Relaxed structures from a DFT study of the reaction BH3(g) → BH2* + H* (dissociative adsorption) at the two atoms of one dimer (bare Ge and bare Ge) on clean Ge(001)-2×1, strained by −1.5% in its plane

They can include metastable forms and reference structures, such as a clean host or a free molecule. Learned potentials proposed many of the starting structures, and made any amorphous part.

A slab (BGe112H35), relaxed in r2SCAN+rVV10 with the first 64 atoms held:
148
Lattice="15.761 0 0 0 15.761 0 0 0 25" pbc="T T F"
H 1.97 0.81 6
H 5.91 0.81 6
H 9.851 0.81 6
H 13.791 0.81 6
H 1.97 3.13 6
H 5.91 3.13 6
H 9.851 3.13 6
H 13.791 3.13 6
H 1.97 4.751 6
H 5.91 4.751 6
H 9.851 4.751 6
H 13.791 4.751 6
H 1.97 7.07 6
H 5.91 7.07 6
H 9.851 7.07 6
H 13.791 7.07 6
H 1.97 8.691 6
H 5.91 8.691 6
H 9.851 8.691 6
H 13.791 8.691 6
H 1.97 11.01 6
H 5.91 11.01 6
H 9.851 11.01 6
H 13.791 11.01 6
H 1.97 12.631 6
H 5.91 12.631 6
H 9.851 12.631 6
H 13.791 12.631 6
H 1.97 14.951 6
H 5.91 14.951 6
H 9.851 14.951 6
H 13.791 14.951 6
Ge 1.97 1.97 7.013
Ge 5.91 1.97 7.013
Ge 9.851 1.97 7.013
Ge 13.791 1.97 7.013
Ge 1.97 5.91 7.013
Ge 5.91 5.91 7.013
Ge 9.851 5.91 7.013
Ge 13.791 5.91 7.013
Ge 1.97 9.851 7.013
Ge 5.91 9.851 7.013
Ge 9.851 9.851 7.013
Ge 13.791 9.851 7.013
Ge 1.97 13.791 7.013
Ge 5.91 13.791 7.013
Ge 9.851 13.791 7.013
Ge 13.791 13.791 7.013
Ge 0 1.97 8.442
Ge 3.94 1.97 8.442
Ge 7.88 1.97 8.442
Ge 11.821 1.97 8.442
Ge 0 5.91 8.442
Ge 3.94 5.91 8.442
Ge 7.88 5.91 8.442
Ge 11.821 5.91 8.442
Ge 0 9.851 8.442
Ge 3.94 9.851 8.442
Ge 7.88 9.851 8.442
Ge 11.821 9.851 8.442
Ge 0 13.791 8.442
Ge 3.94 13.791 8.442
Ge 7.88 13.791 8.442
Ge 11.821 13.791 8.442
Ge 4.001 0 9.868
Ge 7.87 0 9.868
Ge 11.878 0 9.872
Ge 15.745 0 9.867
Ge 3.955 3.941 9.867
Ge 7.816 3.937 9.864
Ge 11.841 3.935 9.854
Ge 15.703 3.94 9.868
Ge 4.005 7.88 9.875
Ge 7.868 7.881 9.87
Ge 11.862 7.88 9.876
Ge 15.746 7.881 9.868
Ge 3.955 11.82 9.867
Ge 7.816 11.824 9.863
Ge 11.842 11.825 9.854
Ge 15.703 11.821 9.868
Ge 1.996 0.001 11.208
Ge 9.878 0 11.222
Ge 1.944 3.941 11.21
Ge 9.832 3.928 11.179
Ge 1.997 7.882 11.212
Ge 9.865 7.88 11.237
Ge 1.944 11.819 11.21
Ge 9.832 11.831 11.178
Ge 5.941 0 11.381
Ge 13.818 0 11.385
Ge 5.88 3.945 11.385
Ge 13.76 3.937 11.377
Ge 5.947 7.881 11.395
Ge 13.809 7.881 11.378
Ge 5.88 11.817 11.385
Ge 13.759 11.824 11.377
Ge 1.968 1.971 12.617
Ge 9.842 1.98 12.616
Ge 1.967 5.911 12.619
Ge 9.814 5.869 12.59
Ge 1.967 9.851 12.621
Ge 9.813 9.891 12.592
Ge 1.967 13.791 12.614
Ge 9.843 13.779 12.612
Ge 13.795 5.908 12.848
Ge 13.794 9.853 12.847
Ge 5.905 1.971 12.852
Ge 13.787 1.972 12.857
Ge 5.919 5.906 12.873
Ge 5.919 9.855 12.871
Ge 5.905 13.791 12.853
Ge 13.788 13.789 12.858
Ge 3.86 1.838 14.216
Ge 11.736 1.833 14.216
Ge 0.074 2.103 14.216
Ge 7.948 2.108 14.218
Ge 7.985 5.732 14.214
Ge 0.074 5.773 14.22
Ge 11.718 5.943 14.165
Ge 3.861 6.047 14.22
Ge 3.863 9.716 14.221
Ge 11.718 9.821 14.166
Ge 0.073 9.984 14.221
Ge 7.983 10.027 14.214
Ge 0.076 13.654 14.216
Ge 7.95 13.652 14.215
Ge 3.859 13.926 14.215
Ge 11.734 13.931 14.215
Ge 8.859 0 15.003
Ge 2.955 3.942 15.019
Ge 0.976 7.878 15.022
Ge 2.955 11.821 15.019
Ge 0.979 15.759 15.017
Ge 10.796 3.895 15.073
Ge 8.715 7.88 15.113
Ge 10.795 11.868 15.073
Ge 11.199 7.882 15.546
Ge 3.358 0.001 15.858
Ge 11.233 0.001 15.851
Ge 0.575 3.936 15.861
Ge 8.411 3.924 15.902
Ge 3.355 7.882 15.864
Ge 0.575 11.822 15.862
Ge 8.41 11.837 15.901
H 8.54 7.878 16.813
B 9.861 7.882 17.185
H 9.925 6.835 17.758
H 9.921 8.932 17.754

A slab (BGe112H35), relaxed in r2SCAN+rVV10 with the first 64 atoms held:
148
Lattice="15.761 0 0 0 15.761 0 0 0 25" pbc="T T F"
H 1.97 0.81 6
H 5.91 0.81 6
H 9.851 0.81 6
H 13.791 0.81 6
H 1.97 3.13 6
H 5.91 3.13 6
H 9.851 3.13 6
H 13.791 3.13 6
H 1.97 4.751 6
H 5.91 4.751 6
H 9.851 4.751 6
H 13.791 4.751 6
H 1.97 7.07 6
H 5.91 7.07 6
H 9.851 7.07 6
H 13.791 7.07 6
H 1.97 8.691 6
H 5.91 8.691 6
H 9.851 8.691 6
H 13.791 8.691 6
H 1.97 11.01 6
H 5.91 11.01 6
H 9.851 11.01 6
H 13.791 11.01 6
H 1.97 12.631 6
H 5.91 12.631 6
H 9.851 12.631 6
H 13.791 12.631 6
H 1.97 14.951 6
H 5.91 14.951 6
H 9.851 14.951 6
H 13.791 14.951 6
Ge 1.97 1.97 7.013
Ge 5.91 1.97 7.013
Ge 9.851 1.97 7.013
Ge 13.791 1.97 7.013
Ge 1.97 5.91 7.013
Ge 5.91 5.91 7.013
Ge 9.851 5.91 7.013
Ge 13.791 5.91 7.013
Ge 1.97 9.851 7.013
Ge 5.91 9.851 7.013
Ge 9.851 9.851 7.013
Ge 13.791 9.851 7.013
Ge 1.97 13.791 7.013
Ge 5.91 13.791 7.013
Ge 9.851 13.791 7.013
Ge 13.791 13.791 7.013
Ge 0 1.97 8.442
Ge 3.94 1.97 8.442
Ge 7.88 1.97 8.442
Ge 11.821 1.97 8.442
Ge 0 5.91 8.442
Ge 3.94 5.91 8.442
Ge 7.88 5.91 8.442
Ge 11.821 5.91 8.442
Ge 0 9.851 8.442
Ge 3.94 9.851 8.442
Ge 7.88 9.851 8.442
Ge 11.821 9.851 8.442
Ge 0 13.791 8.442
Ge 3.94 13.791 8.442
Ge 7.88 13.791 8.442
Ge 11.821 13.791 8.442
Ge 3.998 0 9.868
Ge 7.867 0 9.867
Ge 11.877 0 9.872
Ge 15.743 0.001 9.869
Ge 3.959 3.941 9.867
Ge 7.818 3.937 9.864
Ge 11.838 3.935 9.856
Ge 15.708 3.939 9.866
Ge 4.007 7.88 9.874
Ge 7.867 7.881 9.873
Ge 11.856 7.88 9.872
Ge 15.748 7.88 9.87
Ge 3.959 11.82 9.867
Ge 7.817 11.825 9.864
Ge 11.839 11.825 9.856
Ge 15.707 11.822 9.866
Ge 1.994 0.001 11.209
Ge 9.876 0 11.22
Ge 1.947 3.941 11.21
Ge 9.83 3.931 11.186
Ge 2 7.882 11.213
Ge 9.867 7.881 11.241
Ge 1.947 11.821 11.209
Ge 9.829 11.829 11.185
Ge 5.938 0 11.38
Ge 13.814 -0.001 11.389
Ge 5.883 3.95 11.388
Ge 13.763 3.93 11.37
Ge 5.943 7.881 11.399
Ge 13.802 7.882 11.371
Ge 5.883 11.812 11.387
Ge 13.762 11.831 11.371
Ge 1.967 1.971 12.617
Ge 9.838 1.978 12.614
Ge 1.972 5.91 12.618
Ge 9.802 5.873 12.599
Ge 1.974 9.854 12.62
Ge 9.8 9.888 12.599
Ge 1.967 13.791 12.614
Ge 9.837 13.782 12.613
Ge 5.902 1.971 12.848
Ge 13.816 5.905 12.834
Ge 13.815 9.856 12.834
Ge 5.901 13.79 12.849
Ge 13.786 1.974 12.861
Ge 5.935 5.906 12.879
Ge 5.934 9.856 12.878
Ge 13.787 13.788 12.863
Ge 3.86 1.838 14.216
Ge 11.73 1.823 14.218
Ge 0.075 2.103 14.218
Ge 7.943 2.106 14.216
Ge 0.083 5.772 14.223
Ge 7.991 5.816 14.236
Ge 11.742 5.855 14.163
Ge 3.87 6.047 14.216
Ge 3.871 9.717 14.217
Ge 7.99 9.94 14.238
Ge 11.741 9.909 14.161
Ge 0.082 9.985 14.222
Ge 0.077 13.652 14.216
Ge 7.943 13.654 14.216
Ge 3.856 13.924 14.216
Ge 11.73 13.94 14.215
Ge 8.852 -0.001 15.006
Ge 2.961 3.945 15.017
Ge 0.984 7.878 15.022
Ge 2.961 11.817 15.024
Ge 0.978 15.759 15.017
Ge 10.739 3.858 15.084
Ge 10.816 7.882 15.12
Ge 10.739 11.905 15.079
Ge 8.374 7.878 15.513
Ge 3.356 0 15.858
Ge 11.228 0 15.857
Ge 0.58 3.934 15.864
Ge 8.362 3.946 15.878
Ge 3.362 7.882 15.859
Ge 0.579 11.822 15.864
Ge 8.366 11.813 15.878
H 11.054 7.883 16.812
B 9.718 7.878 17.174
H 9.691 6.83 17.75
H 9.685 8.926 17.751

A slab (BGe112H35), relaxed in r2SCAN+rVV10 with the first 64 atoms held:
148
Lattice="15.761 0 0 0 15.761 0 0 0 25" pbc="T T F"
H 1.97 0.81 6
H 5.91 0.81 6
H 9.851 0.81 6
H 13.791 0.81 6
H 1.97 3.13 6
H 5.91 3.13 6
H 9.851 3.13 6
H 13.791 3.13 6
H 1.97 4.751 6
H 5.91 4.751 6
H 9.851 4.751 6
H 13.791 4.751 6
H 1.97 7.07 6
H 5.91 7.07 6
H 9.851 7.07 6
H 13.791 7.07 6
H 1.97 8.691 6
H 5.91 8.691 6
H 9.851 8.691 6
H 13.791 8.691 6
H 1.97 11.01 6
H 5.91 11.01 6
H 9.851 11.01 6
H 13.791 11.01 6
H 1.97 12.631 6
H 5.91 12.631 6
H 9.851 12.631 6
H 13.791 12.631 6
H 1.97 14.951 6
H 5.91 14.951 6
H 9.851 14.951 6
H 13.791 14.951 6
Ge 1.97 1.97 7.013
Ge 5.91 1.97 7.013
Ge 9.851 1.97 7.013
Ge 13.791 1.97 7.013
Ge 1.97 5.91 7.013
Ge 5.91 5.91 7.013
Ge 9.851 5.91 7.013
Ge 13.791 5.91 7.013
Ge 1.97 9.851 7.013
Ge 5.91 9.851 7.013
Ge 9.851 9.851 7.013
Ge 13.791 9.851 7.013
Ge 1.97 13.791 7.013
Ge 5.91 13.791 7.013
Ge 9.851 13.791 7.013
Ge 13.791 13.791 7.013
Ge 0 1.97 8.442
Ge 3.94 1.97 8.442
Ge 7.88 1.97 8.442
Ge 11.821 1.97 8.442
Ge 0 5.91 8.442
Ge 3.94 5.91 8.442
Ge 7.88 5.91 8.442
Ge 11.821 5.91 8.442
Ge 0 9.851 8.442
Ge 3.94 9.851 8.442
Ge 7.88 9.851 8.442
Ge 11.821 9.851 8.442
Ge 0 13.791 8.442
Ge 3.94 13.791 8.442
Ge 7.88 13.791 8.442
Ge 11.821 13.791 8.442
Ge 4.004 0 9.869
Ge 7.87 0 9.869
Ge 11.883 0 9.87
Ge 15.75 0 9.866
Ge 3.952 3.939 9.865
Ge 7.817 3.941 9.87
Ge 11.832 3.941 9.867
Ge 15.703 3.939 9.865
Ge 4 7.88 9.869
Ge 7.86 7.881 9.864
Ge 11.881 7.88 9.868
Ge 15.751 7.881 9.864
Ge 3.952 11.821 9.865
Ge 7.818 11.821 9.87
Ge 11.832 11.819 9.867
Ge 15.703 11.823 9.865
Ge 2 0.001 11.209
Ge 9.882 0.001 11.215
Ge 1.943 3.94 11.209
Ge 9.82 3.94 11.214
Ge 1.998 7.881 11.211
Ge 9.872 7.881 11.201
Ge 1.943 11.82 11.209
Ge 9.82 11.819 11.214
Ge 5.943 0 11.385
Ge 13.824 0 11.383
Ge 5.876 3.938 11.381
Ge 13.765 3.934 11.373
Ge 5.938 7.88 11.384
Ge 13.824 7.881 11.377
Ge 5.876 11.823 11.381
Ge 13.764 11.827 11.373
Ge 1.97 1.97 12.617
Ge 9.853 1.973 12.626
Ge 1.964 5.91 12.616
Ge 9.849 5.92 12.613
Ge 9.85 9.841 12.616
Ge 1.965 9.851 12.62
Ge 1.97 13.791 12.614
Ge 9.853 13.788 12.623
Ge 13.808 5.903 12.838
Ge 13.808 9.858 12.837
Ge 5.91 1.969 12.857
Ge 13.795 1.971 12.854
Ge 5.9 5.906 12.854
Ge 5.9 9.854 12.852
Ge 5.91 13.791 12.859
Ge 13.795 13.791 12.856
Ge 3.863 1.838 14.217
Ge 11.752 1.832 14.222
Ge 0.078 2.105 14.218
Ge 7.957 2.102 14.221
Ge 0.077 5.773 14.22
Ge 7.947 5.762 14.21
Ge 3.855 6.046 14.215
Ge 11.762 6.001 14.18
Ge 3.858 9.717 14.217
Ge 11.763 9.763 14.182
Ge 0.075 9.986 14.221
Ge 7.946 9.995 14.21
Ge 0.08 13.654 14.216
Ge 7.958 13.655 14.22
Ge 3.861 13.925 14.215
Ge 11.751 13.932 14.221
Ge 0.981 -0.001 15.016
Ge 2.952 3.941 15.014
Ge 10.845 3.928 15.031
Ge 0.967 7.88 15.026
Ge 8.782 7.879 15.027
Ge 2.952 11.822 15.015
Ge 10.845 11.836 15.031
Ge 8.864 15.759 15.019
Ge 11.211 7.881 15.685
Ge 3.361 0.001 15.858
Ge 11.242 0.001 15.863
Ge 0.573 3.939 15.866
Ge 8.463 3.939 15.867
Ge 3.354 7.881 15.861
Ge 0.574 11.821 15.865
Ge 8.463 11.819 15.867
H 13.194 7.869 17.333
B 12.012 7.87 17.612
H 11.594 6.84 18.082
H 11.598 8.895 18.096
